Relaxed structures from a DFT study of gaseous GeMe2(iPr); name: isopropyldimethylgermanium

They can include metastable forms and fragments. An ion may have rearranged or come apart. Learned potentials proposed many of the starting structures.

The neutral form of GeMe2(iPr) (5 C, 1 Ge and 13 H atoms, doublet), relaxed in ωB97X-D3(BJ):
19
pbc="F F F"
Ge -0.106 -0.993 0.688
C 0.242 -0.247 2.473
H 0.663 -1.012 3.142
H -0.682 0.143 2.924
H 0.969 0.579 2.395
C 1.613 -1.461 -0.145
H 1.469 -1.937 -1.126
H 2.175 -2.152 0.499
H 2.218 -0.55 -0.285
C -0.282 1.683 -0.387
C -1.037 0.349 -0.434
C -1.208 -0.154 -1.869
H -0.79 2.447 -1.002
H 0.743 1.578 -0.781
H -0.206 2.079 0.638
H -2.034 0.493 0.016
H -0.23 -0.331 -2.348
H -1.747 0.583 -2.49
H -1.771 -1.101 -1.906

The cation of GeMe2(iPr) (5 C, 1 Ge and 13 H atoms, charge +1, singlet), relaxed in ωB97X-D3(BJ):
19
pbc="F F F"
Ge 0.36 -0.642 0.481
C 1.086 -0.102 2.164
H 2.022 -0.633 2.39
H 0.345 -0.359 2.943
H 1.236 0.987 2.196
C 0.892 -2.325 -0.251
H 0.144 -2.716 -0.954
H 1.096 -3.053 0.547
H 1.835 -2.162 -0.805
C -1.048 1.855 0.17
C -0.898 0.469 -0.468
C -0.544 0.512 -1.966
H -1.837 2.418 -0.351
H -0.118 2.44 0.089
H -1.329 1.799 1.233
H -1.848 -0.092 -0.354
H 0.403 1.045 -2.145
H -1.332 1.054 -2.51
H -0.467 -0.492 -2.411

The anion of GeMe2(iPr) (5 C, 1 Ge and 13 H atoms, charge -1, singlet), relaxed in ωB97X-D3(BJ):
19
pbc="F F F"
Ge 1.294 0.105 0.198
C 0.778 1.258 1.802
H -0.181 0.93 2.248
H 0.686 2.324 1.527
H 1.559 1.186 2.581
C 1.11 -1.67 1.189
H 0.123 -1.762 1.683
H 1.891 -1.746 1.967
H 1.239 -2.533 0.51
C -0.933 1.445 -1.227
C -0.567 0.074 -0.659
C -0.655 -1.003 -1.74
H -1.932 1.458 -1.711
H -0.194 1.758 -1.988
H -0.934 2.22 -0.442
H -1.281 -0.177 0.151
H 0.1 -0.823 -2.529
H -1.649 -1.036 -2.235
H -0.455 -2.007 -1.327

The neutral form of GeMe(iPr) (4 C, 1 Ge and 10 H atoms, singlet), relaxed in ωB97X-D3(BJ):
15
pbc="F F F"
Ge 0.844 1.376 -0.295
C -0.575 1.808 -1.616
H -1.051 0.912 -2.046
H -1.36 2.343 -1.045
H -0.237 2.474 -2.423
C 0.365 -0.481 1.942
C -0.057 -0.223 0.496
C 0.36 -1.38 -0.427
H 1.462 -0.566 2.025
H 0.051 0.336 2.613
H -0.07 -1.418 2.335
H -1.153 -0.102 0.436
H 0 -1.244 -1.46
H 1.46 -1.489 -0.469
H -0.038 -2.345 -0.066

The cation of GeMe(iPr) (4 C, 1 Ge and 10 H atoms, charge +1, doublet), relaxed in ωB97X-D3(BJ):
15
pbc="F F F"
Ge 1.579 -0.178 0.33
C 1.106 -2.046 0.446
H 0.064 -2.144 0.79
H 1.187 -2.459 -0.576
H 1.789 -2.598 1.106
C -0.774 1.131 1.059
C 0.145 1.081 -0.17
C -0.509 0.511 -1.433
H -1.622 1.797 0.827
H -0.273 1.544 1.949
H -1.198 0.145 1.309
H 0.604 2.061 -0.359
H -1.34 1.177 -1.721
H -0.938 -0.49 -1.266
H 0.181 0.468 -2.29

The anion of GeMe(iPr) (4 C, 1 Ge and 10 H atoms, charge -1, doublet), relaxed in ωB97X-D3(BJ):
15
pbc="F F F"
Ge 0.626 1.62 -0.326
C -0.76 1.519 -1.836
H -0.551 0.693 -2.541
H -1.78 1.367 -1.433
H -0.762 2.458 -2.416
C 0.745 -0.28 1.943
C -0.002 -0.097 0.622
C 0.141 -1.344 -0.253
H 1.832 -0.376 1.762
H 0.607 0.593 2.604
H 0.422 -1.186 2.501
H -1.078 0.052 0.842
H -0.448 -1.258 -1.182
H 1.196 -1.489 -0.552
H -0.187 -2.272 0.265
